Relaxed structures from a DFT study of an adlayer of PF3 on Ni(111)

They can include metastable forms and reference structures, such as a clean host or a free molecule. Learned potentials proposed many of the starting structures, and made any amorphous part.

A slab (F9Ni64P3, net moment 38.4 μB), relaxed in rev-vdW-DF2 with the first 32 atoms held:
76
Lattice="9.8909 0 0 -4.9455 8.5658 0 0 0 22.5" pbc="T T F"
Ni 0 0 6
Ni 2.473 0 6
Ni 4.946 0 6
Ni 7.418 0 6
Ni -1.236 2.141 6
Ni 1.236 2.141 6
Ni 3.709 2.141 6
Ni 6.182 2.141 6
Ni -2.473 4.283 6
Ni 0 4.283 6
Ni 2.473 4.283 6
Ni 4.946 4.283 6
Ni -3.709 6.424 6
Ni -1.236 6.424 6
Ni 1.236 6.424 6
Ni 3.709 6.424 6
Ni 0 1.428 8.019
Ni 2.473 1.428 8.019
Ni 4.946 1.428 8.019
Ni 7.418 1.428 8.019
Ni -1.236 3.569 8.019
Ni 1.236 3.569 8.019
Ni 3.709 3.569 8.019
Ni 6.182 3.569 8.019
Ni -2.473 5.71 8.019
Ni 0 5.71 8.019
Ni 2.473 5.71 8.019
Ni 4.946 5.71 8.019
Ni -3.709 7.852 8.019
Ni -1.236 7.852 8.019
Ni 1.236 7.852 8.019
Ni 3.709 7.852 8.019
Ni 1.243 0.721 10.037
Ni 3.719 0.709 10.024
Ni 6.19 0.723 10.044
Ni 8.659 0.707 10.025
Ni 0.018 2.847 10.045
Ni 2.472 2.849 10.042
Ni 4.959 2.845 10.042
Ni 7.423 2.845 10.038
Ni -1.226 4.986 10.023
Ni 1.244 5.003 10.041
Ni 3.714 4.986 10.027
Ni 6.188 4.991 10.022
Ni -2.464 7.137 10.023
Ni 0.017 7.135 10.037
Ni 2.465 7.13 10.047
Ni 4.948 7.137 10.025
Ni 4.943 0.002 12.014
Ni -1.225 2.132 12.016
Ni 3.722 2.137 12.015
Ni -2.46 4.298 12.013
Ni -0.005 4.274 12.015
Ni 2.497 4.285 12.019
Ni 4.952 4.295 12.022
Ni -3.7 6.42 12.019
Ni -1.247 6.419 12.014
Ni 3.737 6.418 12.02
Ni -2.457 8.541 12.014
Ni 4.951 8.545 12.021
Ni 2.498 8.556 12.021
Ni 1.252 2.127 12.145
Ni 6.197 2.148 12.147
Ni 1.236 6.42 12.148
P 1.352 2.016 14.194
P 6.293 2.249 14.196
P 1.032 6.417 14.191
F 1.912 0.723 14.91
F 6.852 3.541 14.915
F 0.28 5.232 14.922
F 0.272 7.597 14.92
F 7.154 1.187 14.987
F 4.964 2.105 15.036
F 0.023 2.157 15.033
F 2.212 3.077 14.987
F 2.334 6.421 15.082

A slab (F12Ni64P4, net moment 38.1 μB), relaxed in rev-vdW-DF2 with the first 32 atoms held:
80
Lattice="9.8909 0 0 -4.9455 8.5658 0 0 0 22.5" pbc="T T F"
Ni 0 0 6
Ni 2.473 0 6
Ni 4.946 0 6
Ni 7.418 0 6
Ni -1.236 2.141 6
Ni 1.236 2.141 6
Ni 3.709 2.141 6
Ni 6.182 2.141 6
Ni -2.473 4.283 6
Ni 0 4.283 6
Ni 2.473 4.283 6
Ni 4.946 4.283 6
Ni -3.709 6.424 6
Ni -1.236 6.424 6
Ni 1.236 6.424 6
Ni 3.709 6.424 6
Ni 0 1.428 8.019
Ni 2.473 1.428 8.019
Ni 4.946 1.428 8.019
Ni 7.418 1.428 8.019
Ni -1.236 3.569 8.019
Ni 1.236 3.569 8.019
Ni 3.709 3.569 8.019
Ni 6.182 3.569 8.019
Ni -2.473 5.71 8.019
Ni 0 5.71 8.019
Ni 2.473 5.71 8.019
Ni 4.946 5.71 8.019
Ni -3.709 7.852 8.019
Ni -1.236 7.852 8.019
Ni 1.236 7.852 8.019
Ni 3.709 7.852 8.019
Ni 1.231 0.703 10.045
Ni 3.715 0.709 10.034
Ni 6.176 0.703 10.045
Ni 8.66 0.709 10.034
Ni 0.007 2.85 10.02
Ni 2.481 2.856 10.042
Ni 4.953 2.85 10.02
Ni 7.426 2.856 10.042
Ni -1.226 4.991 10.035
Ni 1.258 4.986 10.045
Ni 3.72 4.991 10.035
Ni 6.204 4.986 10.045
Ni -2.464 7.133 10.02
Ni 0.009 7.139 10.041
Ni 2.481 7.133 10.02
Ni 4.954 7.139 10.041
Ni -1.222 2.132 12.019
Ni 1.248 2.135 12.01
Ni 3.723 2.132 12.019
Ni 6.193 2.135 12.01
Ni 0.032 4.273 12.01
Ni 4.978 4.273 12.01
Ni -3.695 6.418 12.01
Ni -1.224 6.416 12.019
Ni 1.251 6.418 12.01
Ni 3.721 6.416 12.019
Ni -2.479 8.556 12.009
Ni 2.467 8.556 12.009
Ni -2.44 4.275 12.148
Ni 2.506 4.275 12.148
Ni -0.007 8.558 12.148
Ni 4.938 8.558 12.148
P -2.118 4.27 14.181
P 2.828 4.269 14.181
P -0.325 8.553 14.181
P 4.62 8.553 14.181
F -0.656 4.267 14.797
F 4.29 4.268 14.797
F -1.786 8.551 14.799
F 3.159 8.551 14.799
F 0.247 1.173 15.048
F 5.192 1.174 15.048
F 2.257 3.079 15.043
F 7.201 3.08 15.043
F -2.688 5.456 15.047
F 2.256 5.455 15.048
F 0.248 7.363 15.042
F 5.193 7.363 15.042

A slab (F12Ni64P4, net moment 38.2 μB), relaxed in rev-vdW-DF2 with the first 32 atoms held:
80
Lattice="9.8909 0 0 -4.9455 8.5658 0 0 0 22.5" pbc="T T F"
Ni 0 0 6
Ni 2.473 0 6
Ni 4.946 0 6
Ni 7.418 0 6
Ni -1.236 2.141 6
Ni 1.236 2.141 6
Ni 3.709 2.141 6
Ni 6.182 2.141 6
Ni -2.473 4.283 6
Ni 0 4.283 6
Ni 2.473 4.283 6
Ni 4.946 4.283 6
Ni -3.709 6.424 6
Ni -1.236 6.424 6
Ni 1.236 6.424 6
Ni 3.709 6.424 6
Ni 0 1.428 8.019
Ni 2.473 1.428 8.019
Ni 4.946 1.428 8.019
Ni 7.418 1.428 8.019
Ni -1.236 3.569 8.019
Ni 1.236 3.569 8.019
Ni 3.709 3.569 8.019
Ni 6.182 3.569 8.019
Ni -2.473 5.71 8.019
Ni 0 5.71 8.019
Ni 2.473 5.71 8.019
Ni 4.946 5.71 8.019
Ni -3.709 7.852 8.019
Ni -1.236 7.852 8.019
Ni 1.236 7.852 8.019
Ni 3.709 7.852 8.019
Ni 1.239 0.706 10.04
Ni 3.722 0.706 10.04
Ni 6.185 0.706 10.04
Ni 8.668 0.706 10.04
Ni 0.008 2.85 10.02
Ni 2.481 2.856 10.041
Ni 4.953 2.85 10.02
Ni 7.426 2.856 10.041
Ni -1.233 4.988 10.04
Ni 1.25 4.989 10.04
Ni 3.712 4.988 10.04
Ni 6.195 4.989 10.04
Ni -2.465 7.133 10.02
Ni 0.008 7.139 10.041
Ni 2.481 7.133 10.02
Ni 4.954 7.139 10.041
Ni -1.224 2.137 12.013
Ni 1.247 2.131 12.013
Ni 3.722 2.137 12.013
Ni 6.192 2.131 12.013
Ni 0.016 4.274 12.013
Ni 4.962 4.274 12.013
Ni -3.696 6.42 12.013
Ni -1.226 6.414 12.013
Ni 1.249 6.42 12.013
Ni 3.719 6.414 12.013
Ni -2.457 8.556 12.013
Ni 2.489 8.556 12.013
Ni -2.46 4.275 12.145
Ni 2.486 4.275 12.144
Ni -4.933 8.558 12.144
Ni 0.013 8.558 12.144
P -2.457 4.272 14.199
P 2.489 4.272 14.199
P -4.929 8.555 14.199
P 0.016 8.555 14.199
F -0.67 1.177 14.983
F 4.277 1.176 14.984
F 1.805 3.084 14.983
F 6.749 3.085 14.983
F -1.085 4.272 14.981
F 3.861 4.273 14.981
F -3.142 5.46 14.984
F 1.803 5.459 14.983
F -0.669 7.367 14.983
F 4.277 7.367 14.983
F -3.557 8.556 14.981
F 1.388 8.554 14.981

A slab (F12Ni64P4, net moment 38.2 μB), relaxed in rev-vdW-DF2 with the first 32 atoms held:
80
Lattice="9.8909 0 0 -4.9455 8.5658 0 0 0 22.5" pbc="T T F"
Ni 0 0 6
Ni 2.473 0 6
Ni 4.946 0 6
Ni 7.418 0 6
Ni -1.236 2.141 6
Ni 1.236 2.141 6
Ni 3.709 2.141 6
Ni 6.182 2.141 6
Ni -2.473 4.283 6
Ni 0 4.283 6
Ni 2.473 4.283 6
Ni 4.946 4.283 6
Ni -3.709 6.424 6
Ni -1.236 6.424 6
Ni 1.236 6.424 6
Ni 3.709 6.424 6
Ni 0 1.428 8.019
Ni 2.473 1.428 8.019
Ni 4.946 1.428 8.019
Ni 7.418 1.428 8.019
Ni -1.236 3.569 8.019
Ni 1.236 3.569 8.019
Ni 3.709 3.569 8.019
Ni 6.182 3.569 8.019
Ni -2.473 5.71 8.019
Ni 0 5.71 8.019
Ni 2.473 5.71 8.019
Ni 4.946 5.71 8.019
Ni -3.709 7.852 8.019
Ni -1.236 7.852 8.019
Ni 1.236 7.852 8.019
Ni 3.709 7.852 8.019
Ni 1.249 0.706 10.04
Ni 3.712 0.706 10.041
Ni 6.195 0.706 10.04
Ni 8.657 0.706 10.041
Ni 0.008 2.857 10.041
Ni 2.48 2.851 10.02
Ni 4.954 2.857 10.041
Ni 7.426 2.851 10.02
Ni -1.224 4.989 10.04
Ni 1.239 4.989 10.041
Ni 3.722 4.989 10.04
Ni 6.185 4.989 10.041
Ni -2.464 7.14 10.041
Ni 0.008 7.134 10.02
Ni 2.481 7.14 10.041
Ni 4.953 7.134 10.02
Ni -1.223 2.138 12.013
Ni 1.252 2.132 12.013
Ni 3.722 2.138 12.013
Ni 6.197 2.132 12.013
Ni -2.463 4.274 12.013
Ni 2.482 4.274 12.013
Ni -3.696 6.42 12.013
Ni -1.221 6.415 12.013
Ni 1.249 6.42 12.013
Ni 3.724 6.415 12.013
Ni -4.936 8.557 12.013
Ni 0.01 8.557 12.013
Ni 0.012 4.276 12.144
Ni 4.958 4.276 12.144
Ni -2.46 8.559 12.144
Ni 2.485 8.559 12.144
P 0.011 4.277 14.199
P 4.957 4.278 14.199
P -2.462 8.56 14.199
P 2.484 8.56 14.199
F 3.169 1.183 14.983
F 8.114 1.182 14.983
F 0.696 3.09 14.984
F 5.641 3.091 14.984
F -1.361 4.277 14.981
F 3.584 4.279 14.981
F 0.696 5.465 14.983
F 5.641 5.466 14.983
F -1.777 7.374 14.984
F 3.169 7.373 14.984
F -3.834 8.561 14.981
F 1.112 8.56 14.981

A slab (F15Ni64P5, net moment 36.1 μB), relaxed in rev-vdW-DF2 with the first 32 atoms held:
84
Lattice="9.8909 0 0 -4.9455 8.5658 0 0 0 22.5" pbc="T T F"
Ni 0 0 6
Ni 2.473 0 6
Ni 4.946 0 6
Ni 7.418 0 6
Ni -1.236 2.141 6
Ni 1.236 2.141 6
Ni 3.709 2.141 6
Ni 6.182 2.141 6
Ni -2.473 4.283 6
Ni 0 4.283 6
Ni 2.473 4.283 6
Ni 4.946 4.283 6
Ni -3.709 6.424 6
Ni -1.236 6.424 6
Ni 1.236 6.424 6
Ni 3.709 6.424 6
Ni 0 1.428 8.019
Ni 2.473 1.428 8.019
Ni 4.946 1.428 8.019
Ni 7.418 1.428 8.019
Ni -1.236 3.569 8.019
Ni 1.236 3.569 8.019
Ni 3.709 3.569 8.019
Ni 6.182 3.569 8.019
Ni -2.473 5.71 8.019
Ni 0 5.71 8.019
Ni 2.473 5.71 8.019
Ni 4.946 5.71 8.019
Ni -3.709 7.852 8.019
Ni -1.236 7.852 8.019
Ni 1.236 7.852 8.019
Ni 3.709 7.852 8.019
Ni 1.243 0.724 10.046
Ni 3.715 0.709 10.024
Ni 6.183 0.711 10.006
Ni 8.663 0.703 10.006
Ni 7.43 2.855 10.006
Ni -1.227 4.994 10.024
Ni 6.178 4.983 10.045
Ni -2.465 7.133 10.011
Ni 0.021 7.128 10.045
Ni 4.954 7.131 10.024
Ni 0.019 2.849 10.05
Ni 2.465 2.847 10.054
Ni 4.949 2.86 10.052
Ni 1.25 5.008 10.054
Ni 3.728 4.979 10.054
Ni 2.476 7.124 10.051
Ni 4.952 0.013 11.994
Ni 7.425 0.005 12.038
Ni 3.72 2.124 12.012
Ni 6.21 2.131 12.038
Ni 8.66 2.124 12.037
Ni -2.439 4.271 11.994
Ni 0.004 4.281 12.011
Ni 2.485 4.276 12.029
Ni -3.681 6.411 12.05
Ni 3.732 6.42 12.012
Ni -2.474 8.548 12.05
Ni 4.943 8.542 11.992
Ni -1.227 6.434 12.051
Ni 1.236 2.123 12.205
Ni 4.974 4.269 12.203
Ni 1.247 6.433 12.203
P 7.433 1.42 13.803
P -2.452 7.129 13.839
P 1.149 2.2 14.287
P 4.956 4.149 14.285
P 1.365 6.471 14.285
F 8.572 0.702 14.658
F 6.247 0.795 14.666
F 7.49 2.763 14.663
F -1.77 5.955 14.684
F -3.815 7.124 14.676
F -1.779 8.311 14.681
F 4.779 2.739 14.943
F 0.017 3.06 14.943
F 2.676 7.023 14.939
F 3.816 4.898 15.048
F 1.285 5.111 15.05
F 2.368 2.811 15.051
F 1.012 0.96 15.224
F 6.097 4.652 15.221
F 0.361 7.211 15.222

A slab (F15Ni64P5, net moment 37.3 μB), relaxed in rev-vdW-DF2 with the first 32 atoms held:
84
Lattice="9.8909 0 0 -4.9455 8.5658 0 0 0 22.5" pbc="T T F"
Ni 0 0 6
Ni 2.473 0 6
Ni 4.946 0 6
Ni 7.418 0 6
Ni -1.236 2.141 6
Ni 1.236 2.141 6
Ni 3.709 2.141 6
Ni 6.182 2.141 6
Ni -2.473 4.283 6
Ni 0 4.283 6
Ni 2.473 4.283 6
Ni 4.946 4.283 6
Ni -3.709 6.424 6
Ni -1.236 6.424 6
Ni 1.236 6.424 6
Ni 3.709 6.424 6
Ni 0 1.428 8.019
Ni 2.473 1.428 8.019
Ni 4.946 1.428 8.019
Ni 7.418 1.428 8.019
Ni -1.236 3.569 8.019
Ni 1.236 3.569 8.019
Ni 3.709 3.569 8.019
Ni 6.182 3.569 8.019
Ni -2.473 5.71 8.019
Ni 0 5.71 8.019
Ni 2.473 5.71 8.019
Ni 4.946 5.71 8.019
Ni -3.709 7.852 8.019
Ni -1.236 7.852 8.019
Ni 1.236 7.852 8.019
Ni 3.709 7.852 8.019
Ni 1.245 0.72 10.025
Ni 3.724 0.711 10.003
Ni 6.187 0.709 10.011
Ni 8.661 0.726 10.036
Ni 2.462 2.85 10.035
Ni 4.955 2.862 10.029
Ni 7.444 2.854 10.031
Ni 1.24 5.004 10.049
Ni 3.721 4.984 10.032
Ni 6.179 4.978 10.041
Ni -2.456 7.124 10.026
Ni 2.475 7.133 10.019
Ni 4.954 7.141 10.007
Ni 0.013 2.84 10.104
Ni -1.224 5.001 10.055
Ni -0.003 7.114 10.069
Ni 4.956 0.016 11.991
Ni 3.735 2.132 11.993
Ni 6.191 2.122 11.993
Ni -2.455 4.273 12.012
Ni 0.025 4.282 12.037
Ni 2.471 4.27 12.002
Ni 3.743 6.428 11.986
Ni 6.176 6.418 11.986
Ni 4.955 8.547 11.988
Ni -2.456 8.557 11.976
Ni 2.484 8.559 12.009
Ni 1.277 6.436 12.13
Ni 1.281 2.109 12.208
Ni 8.643 2.127 12.18
Ni 4.961 4.266 12.158
Ni -1.245 6.428 12.211
P 1.744 1.511 14.146
P 1.623 6.86 14.118
P 8.253 2.118 14.208
P 4.549 4.06 14.17
P -1.892 6.366 14.186
F 3.058 0.723 14.548
F -3.365 6.823 14.541
F 3.098 4.479 14.627
F 6.932 2.706 14.824
F 3.058 6.949 14.773
F 1.018 8.166 14.769
F 0.74 0.534 14.872
F 4.536 2.652 14.873
F -1.935 4.979 14.917
F 8.213 0.81 15.068
F -0.632 2.906 15.129
F 1.018 5.823 15.146
F 1.831 2.543 15.328
F 5.299 4.82 15.321
F -1.207 7.114 15.388

A slab (F15Ni64P5, net moment 37.2 μB), relaxed in rev-vdW-DF2 with the first 32 atoms held:
84
Lattice="9.8909 0 0 -4.9455 8.5658 0 0 0 22.5" pbc="T T F"
Ni 0 0 6
Ni 2.473 0 6
Ni 4.946 0 6
Ni 7.418 0 6
Ni -1.236 2.141 6
Ni 1.236 2.141 6
Ni 3.709 2.141 6
Ni 6.182 2.141 6
Ni -2.473 4.283 6
Ni 0 4.283 6
Ni 2.473 4.283 6
Ni 4.946 4.283 6
Ni -3.709 6.424 6
Ni -1.236 6.424 6
Ni 1.236 6.424 6
Ni 3.709 6.424 6
Ni 0 1.428 8.019
Ni 2.473 1.428 8.019
Ni 4.946 1.428 8.019
Ni 7.418 1.428 8.019
Ni -1.236 3.569 8.019
Ni 1.236 3.569 8.019
Ni 3.709 3.569 8.019
Ni 6.182 3.569 8.019
Ni -2.473 5.71 8.019
Ni 0 5.71 8.019
Ni 2.473 5.71 8.019
Ni 4.946 5.71 8.019
Ni -3.709 7.852 8.019
Ni -1.236 7.852 8.019
Ni 1.236 7.852 8.019
Ni 3.709 7.852 8.019
Ni 1.238 0.727 10.037
Ni 3.724 0.714 10.008
Ni 6.2 0.707 10.039
Ni 8.646 0.696 10.03
Ni 0.021 2.845 10.042
Ni 2.475 2.847 10.03
Ni 4.961 2.869 10.045
Ni 7.434 2.858 10.03
Ni 1.244 4.994 10.01
Ni 3.727 4.989 10.023
Ni -2.464 7.125 10.027
Ni -0.012 7.124 10.04
Ni 2.477 7.137 10.027
Ni 4.964 7.129 10.011
Ni -1.24 5.005 10.084
Ni 6.207 4.97 10.075
Ni 2.486 0 11.977
Ni 4.957 0.005 11.999
Ni -1.206 2.107 11.983
Ni 3.744 2.134 11.997
Ni 6.184 2.118 12.013
Ni 0.044 4.282 12.002
Ni 2.483 4.283 11.995
Ni -3.707 6.426 11.998
Ni 1.236 6.395 11.994
Ni 3.723 6.423 11.996
Ni -4.928 8.552 11.991
Ni 4.946 4.292 12.149
Ni 1.284 2.133 12.195
Ni -2.44 4.226 12.211
Ni -1.249 6.448 12.218
Ni 2.472 8.528 12.154
P -1.695 3.605 14.05
P 4.761 4.745 14.15
P 1.781 2.225 14.219
P -1.55 7.173 14.155
P 2.383 8.248 14.205
F 8.652 2.132 14.468
F -0.381 4.299 14.6
F -2.897 7.899 14.574
F 3.215 1.737 14.65
F -0.547 8.234 14.743
F 3.475 5.412 14.756
F 1.635 7.001 14.819
F 5.762 5.731 14.863
F 1.863 3.59 14.994
F 3.728 8.104 15.013
F 6.644 0.772 15.114
F 4.854 3.563 15.182
F 0.972 1.453 15.324
F 7.352 3.792 15.369
F -1.519 6.259 15.441

A slab (F15Ni64P5, net moment 36.5 μB), relaxed in rev-vdW-DF2 with the first 32 atoms held:
84
Lattice="9.8909 0 0 -4.9455 8.5658 0 0 0 22.5" pbc="T T F"
Ni 0 0 6
Ni 2.473 0 6
Ni 4.946 0 6
Ni 7.418 0 6
Ni -1.236 2.141 6
Ni 1.236 2.141 6
Ni 3.709 2.141 6
Ni 6.182 2.141 6
Ni -2.473 4.283 6
Ni 0 4.283 6
Ni 2.473 4.283 6
Ni 4.946 4.283 6
Ni -3.709 6.424 6
Ni -1.236 6.424 6
Ni 1.236 6.424 6
Ni 3.709 6.424 6
Ni 0 1.428 8.019
Ni 2.473 1.428 8.019
Ni 4.946 1.428 8.019
Ni 7.418 1.428 8.019
Ni -1.236 3.569 8.019
Ni 1.236 3.569 8.019
Ni 3.709 3.569 8.019
Ni 6.182 3.569 8.019
Ni -2.473 5.71 8.019
Ni 0 5.71 8.019
Ni 2.473 5.71 8.019
Ni 4.946 5.71 8.019
Ni -3.709 7.852 8.019
Ni -1.236 7.852 8.019
Ni 1.236 7.852 8.019
Ni 3.709 7.852 8.019
Ni 3.711 0.714 10.009
Ni 6.192 0.705 10.008
Ni -0.004 2.855 10.016
Ni 2.473 2.852 10.012
Ni 4.954 2.862 10.043
Ni 7.431 2.852 10.012
Ni 1.242 4.991 10.03
Ni 3.722 4.991 10.044
Ni -2.453 7.12 10.039
Ni 0.002 7.126 10.025
Ni 4.957 7.138 10.029
Ni 2.479 7.153 10.043
Ni 1.229 0.704 10.056
Ni 8.673 0.7 10.06
Ni -1.22 4.998 10.075
Ni 6.174 4.976 10.051
Ni 2.494 0.007 11.999
Ni -1.237 2.141 12.012
Ni 1.229 2.144 12.05
Ni 3.7 2.119 11.989
Ni 6.189 2.12 12.025
Ni -2.461 4.27 12.012
Ni 2.48 4.278 12.019
Ni -3.684 6.387 11.989
Ni 1.268 6.421 12.003
Ni 3.701 6.425 12.004
Ni -0.007 8.557 11.985
Ni 7.402 0.028 12.145
Ni 0.032 4.246 12.14
Ni 4.933 4.256 12.203
Ni -1.191 6.413 12.167
Ni -4.925 8.534 12.183
P 6.792 1.176 13.935
P 0.69 3.11 13.95
P 5.094 7.856 14.141
P 4.496 4.08 14.242
P -0.929 6.635 14.218
F -3.683 6.755 14.431
F 5.476 0.652 14.63
F 1.791 2.255 14.728
F -0.561 2.481 14.686
F 6.849 2.604 14.667
F 3.186 4.756 14.784
F 0.514 6.724 14.834
F 3.934 7.032 14.81
F 4.224 2.678 14.879
F 7.736 0.542 15.048
F 0.808 4.317 14.966
F -1.538 7.877 14.972
F -1.518 5.514 15.15
F 0.498 0.175 15.385
F 5.46 4.611 15.361

A slab (F18Ni64P6, net moment 37 μB), relaxed in rev-vdW-DF2 with the first 32 atoms held:
88
Lattice="9.8909 0 0 -4.9455 8.5658 0 0 0 22.5" pbc="T T F"
Ni 0 0 6
Ni 2.473 0 6
Ni 4.946 0 6
Ni 7.418 0 6
Ni -1.236 2.141 6
Ni 1.236 2.141 6
Ni 3.709 2.141 6
Ni 6.182 2.141 6
Ni -2.473 4.283 6
Ni 0 4.283 6
Ni 2.473 4.283 6
Ni 4.946 4.283 6
Ni -3.709 6.424 6
Ni -1.236 6.424 6
Ni 1.236 6.424 6
Ni 3.709 6.424 6
Ni 0 1.428 8.019
Ni 2.473 1.428 8.019
Ni 4.946 1.428 8.019
Ni 7.418 1.428 8.019
Ni -1.236 3.569 8.019
Ni 1.236 3.569 8.019
Ni 3.709 3.569 8.019
Ni 6.182 3.569 8.019
Ni -2.473 5.71 8.019
Ni 0 5.71 8.019
Ni 2.473 5.71 8.019
Ni 4.946 5.71 8.019
Ni -3.709 7.852 8.019
Ni -1.236 7.852 8.019
Ni 1.236 7.852 8.019
Ni 3.709 7.852 8.019
Ni 3.705 0.696 10.036
Ni 6.189 0.71 10.012
Ni 8.672 0.718 10.035
Ni 0 2.848 10.046
Ni 7.439 2.846 10.023
Ni 2.476 2.854 10.003
Ni 4.959 2.867 10.038
Ni -1.226 4.99 10.018
Ni 6.18 4.985 10.04
Ni -2.465 7.143 10.037
Ni 0.018 7.125 10.024
Ni 2.479 7.121 10.036
Ni 4.946 7.137 10.017
Ni 1.262 0.712 10.066
Ni 1.245 5.003 10.051
Ni 3.725 4.974 10.071
Ni 3.761 2.112 11.96
Ni 6.2 2.125 11.989
Ni -2.443 4.277 11.996
Ni -0.003 4.286 12.031
Ni -3.701 6.417 11.997
Ni -1.218 6.4 11.993
Ni 3.733 6.42 12.013
Ni -4.934 8.546 12.01
Ni 0.023 8.561 11.986
Ni 2.498 8.551 12.007
Ni 1.255 2.147 12.066
Ni 8.661 2.119 12.148
Ni 2.477 4.263 12.071
Ni 4.986 4.283 12.236
Ni 1.258 6.433 12.159
Ni -2.458 8.533 12.216
P 2.111 3.055 13.846
P 8.311 2.009 14.181
F 3.467 2.263 14.214
P 1.204 6.88 14.177
P 5.307 4.529 14.304
P -2.513 8.079 14.268
F 6.823 1.907 14.715
F -1.819 6.727 14.681
F 0.486 8.203 14.683
F 6.798 4.749 14.75
F 1.222 2.258 14.915
F 2.375 4.233 14.913
F -3.929 7.85 14.901
F 8.875 0.83 15.045
F 4.654 5.787 14.969
F 2.519 7.085 15.006
F -1.123 3.2 15.097
F 0.488 5.886 15.164
F 3.012 0.317 15.487
F 4.979 3.547 15.489
F 2.751 2.678 17.636
F 0.654 3.84 17.64
P 2.167 4.096 18.07
F 1.997 3.784 19.623

A slab (F18Ni64P6, net moment 37 μB), relaxed in rev-vdW-DF2 with the first 32 atoms held:
88
Lattice="9.8909 0 0 -4.9455 8.5658 0 0 0 22.5" pbc="T T F"
Ni 0 0 6
Ni 2.473 0 6
Ni 4.946 0 6
Ni 7.418 0 6
Ni -1.236 2.141 6
Ni 1.236 2.141 6
Ni 3.709 2.141 6
Ni 6.182 2.141 6
Ni -2.473 4.283 6
Ni 0 4.283 6
Ni 2.473 4.283 6
Ni 4.946 4.283 6
Ni -3.709 6.424 6
Ni -1.236 6.424 6
Ni 1.236 6.424 6
Ni 3.709 6.424 6
Ni 0 1.428 8.019
Ni 2.473 1.428 8.019
Ni 4.946 1.428 8.019
Ni 7.418 1.428 8.019
Ni -1.236 3.569 8.019
Ni 1.236 3.569 8.019
Ni 3.709 3.569 8.019
Ni 6.182 3.569 8.019
Ni -2.473 5.71 8.019
Ni 0 5.71 8.019
Ni 2.473 5.71 8.019
Ni 4.946 5.71 8.019
Ni -3.709 7.852 8.019
Ni -1.236 7.852 8.019
Ni 1.236 7.852 8.019
Ni 3.709 7.852 8.019
Ni 3.706 0.696 10.039
Ni 6.189 0.709 10.011
Ni 8.673 0.717 10.035
Ni 7.439 2.846 10.023
Ni 2.475 2.853 10.006
Ni 4.959 2.867 10.036
Ni -1.225 4.991 10.017
Ni 1.244 4.999 10.046
Ni 6.181 4.987 10.036
Ni -2.463 7.146 10.039
Ni 0.018 7.125 10.022
Ni 2.479 7.122 10.033
Ni 4.947 7.138 10.017
Ni 1.264 0.712 10.073
Ni 0 2.845 10.052
Ni 3.723 4.974 10.069
Ni 3.76 2.111 11.961
Ni 6.197 2.124 11.986
Ni -2.442 4.28 11.992
Ni -0.005 4.284 12.03
Ni -3.699 6.422 11.996
Ni -1.216 6.403 11.995
Ni 3.732 6.424 12.01
Ni -4.929 8.547 12.013
Ni 0.023 8.558 11.989
Ni 2.498 8.551 12.007
Ni 1.257 2.15 12.078
Ni 2.474 4.263 12.075
Ni 1.26 6.431 12.139
Ni 8.659 2.118 12.157
Ni 4.98 4.287 12.213
Ni -2.452 8.532 12.237
P 2.121 3.07 13.863
P 8.241 1.926 14.173
F 3.491 2.291 14.213
P 1.186 6.782 14.168
P 5.357 4.561 14.26
P -2.502 8.135 14.305
F 6.736 1.891 14.679
F 6.881 4.623 14.661
F -1.955 6.727 14.749
F 0.528 8.111 14.722
F 1.238 2.252 14.921
F 2.379 4.233 14.935
F 4.866 5.905 14.901
F 8.716 0.678 14.995
F 2.484 6.866 15.042
F -3.914 8.079 14.978
F 0.374 5.774 15.065
F -1.144 3.035 15.167
F 3.142 0.338 15.485
F 4.956 3.661 15.486
F -0.752 6.779 17.75
F -0.148 4.458 17.779
P -1.453 5.358 17.931
F -1.524 5.361 19.52

A slab (F18Ni64P6, net moment 37.3 μB), relaxed in rev-vdW-DF2 with the first 32 atoms held:
88
Lattice="9.8909 0 0 -4.9455 8.5658 0 0 0 22.5" pbc="T T F"
Ni 0 0 6
Ni 2.473 0 6
Ni 4.946 0 6
Ni 7.418 0 6
Ni -1.236 2.141 6
Ni 1.236 2.141 6
Ni 3.709 2.141 6
Ni 6.182 2.141 6
Ni -2.473 4.283 6
Ni 0 4.283 6
Ni 2.473 4.283 6
Ni 4.946 4.283 6
Ni -3.709 6.424 6
Ni -1.236 6.424 6
Ni 1.236 6.424 6
Ni 3.709 6.424 6
Ni 0 1.428 8.019
Ni 2.473 1.428 8.019
Ni 4.946 1.428 8.019
Ni 7.418 1.428 8.019
Ni -1.236 3.569 8.019
Ni 1.236 3.569 8.019
Ni 3.709 3.569 8.019
Ni 6.182 3.569 8.019
Ni -2.473 5.71 8.019
Ni 0 5.71 8.019
Ni 2.473 5.71 8.019
Ni 4.946 5.71 8.019
Ni -3.709 7.852 8.019
Ni -1.236 7.852 8.019
Ni 1.236 7.852 8.019
Ni 3.709 7.852 8.019
Ni 3.71 0.704 10.021
Ni 6.19 0.714 10.007
Ni 8.671 0.703 10.028
Ni 0.012 2.849 10.01
Ni 2.474 2.85 10.006
Ni 4.956 2.871 10.033
Ni 7.43 2.856 10.019
Ni -1.244 4.993 10.025
Ni 1.244 5.009 10.034
Ni 3.734 4.993 10.036
Ni 0.01 7.125 10.026
Ni 2.473 7.122 10.039
Ni 4.957 7.142 10.048
Ni 1.243 0.689 10.075
Ni 6.188 4.984 10.097
Ni -2.469 7.15 10.06
Ni 7.421 0.006 11.991
Ni -1.22 2.134 12.009
Ni 3.719 2.139 11.974
Ni 6.191 2.118 11.981
Ni 1.245 2.154 11.998
Ni 0.031 4.264 11.991
Ni 2.471 4.276 11.988
Ni -3.689 6.427 12.037
Ni -1.236 6.411 12.002
Ni 3.725 6.411 12.011
Ni 0.029 8.557 11.988
Ni -2.436 4.252 12.131
Ni 2.521 0.011 12.201
Ni 9.876 0 12.169
Ni 4.938 4.266 12.221
Ni 1.249 6.421 12.16
P -2.074 3.79 14.109
P 2.973 0.579 14.151
P 4.296 4.3 14.2
P 0.837 6.603 14.175
P 4.545 8.543 14.197
F 4.29 1.367 14.541
F 2.824 3.835 14.545
F -0.613 6.179 14.631
F 7.202 2.474 14.74
F -0.647 3.696 14.775
F 3.223 7.935 14.79
F 1.973 1.56 14.877
F 0.824 8.006 14.889
F 4.253 5.671 14.957
F -0.449 1.267 15.082
F -2.688 4.815 15.144
F -4.338 7.742 15.105
F 1.59 5.837 15.319
F -1.881 8.118 15.337
F 4.983 3.53 15.389
F 7.516 0.362 17.529
P 6.328 1.389 17.809
F 7.196 2.726 17.759
F 6.282 1.229 19.391
